Relaxed point defects in Pt6CuGa (Fm-3m)

Each is one defect in a periodic cell, named by the atoms that it adds and removes. Nearby atoms may have rearranged, and its site needn't be the most stable one. Unless it was free, the lattice is the bulk crystal's, which may come from another functional.

One Pt vacancy (Cu6Ga6Pt35), relaxed in r2SCAN:
47
Lattice="7.7766 3.8883 -3.8883 3.8883 -7.7766 -3.8883 -7.7766 3.8883 -3.8883" pbc="T T T"
Pt 3.892 -1.923 -9.718
Pt 1.988 0.038 -9.714
Pt 5.805 0.031 -9.715
Ga 3.897 0.08 -7.857
Cu 3.888 -3.882 -7.77
Pt 1.943 -1.934 -7.777
Pt 5.845 -1.937 -7.782
Cu 0 0 -7.777
Pt -1.943 1.934 -7.776
Pt 1.988 1.938 -7.815
Pt 5.805 1.938 -7.807
Ga -0.009 3.89 -7.779
Cu -3.888 -3.837 -7.726
Pt -1.988 -1.938 -7.738
Pt 3.892 1.941 -5.853
Pt 1.937 3.88 -5.85
Pt 3.885 -5.829 -5.812
Pt 1.932 -3.894 -5.825
Pt 5.833 -3.889 -5.822
Pt -0.022 -1.943 -5.833
Pt 3.888 -1.944 -5.832
Pt 7.798 -1.945 -5.832
Pt -5.805 -0.031 -5.838
Pt -1.988 -0.038 -5.839
Pt 1.943 0 -5.843
Pt 5.845 0.006 -5.84
Pt -3.892 1.923 -5.836
Pt 0 1.949 -5.827
Pt -1.944 3.888 -5.832
Pt 1.972 -5.826 -3.857
Cu 0 -3.888 -3.888
Pt 1.932 -1.952 -3.883
Cu -3.888 -0.051 -3.939
Ga 0.009 -0.002 -3.886
Cu 3.888 -0.006 -3.895
Pt -5.832 1.944 -3.888
Pt -1.937 1.926 -3.896
Pt 1.944 1.944 -3.888
Pt 5.825 1.962 -3.88
Ga -3.88 3.886 -3.886
Ga 3.88 3.891 -3.89
Ga 3.88 -3.969 -3.808
Pt -3.888 1.91 -1.979
Pt 0 -1.91 -1.91
Pt -1.944 0 -1.944
Pt 1.952 0.008 -1.926
Pt 3.888 1.939 -1.949
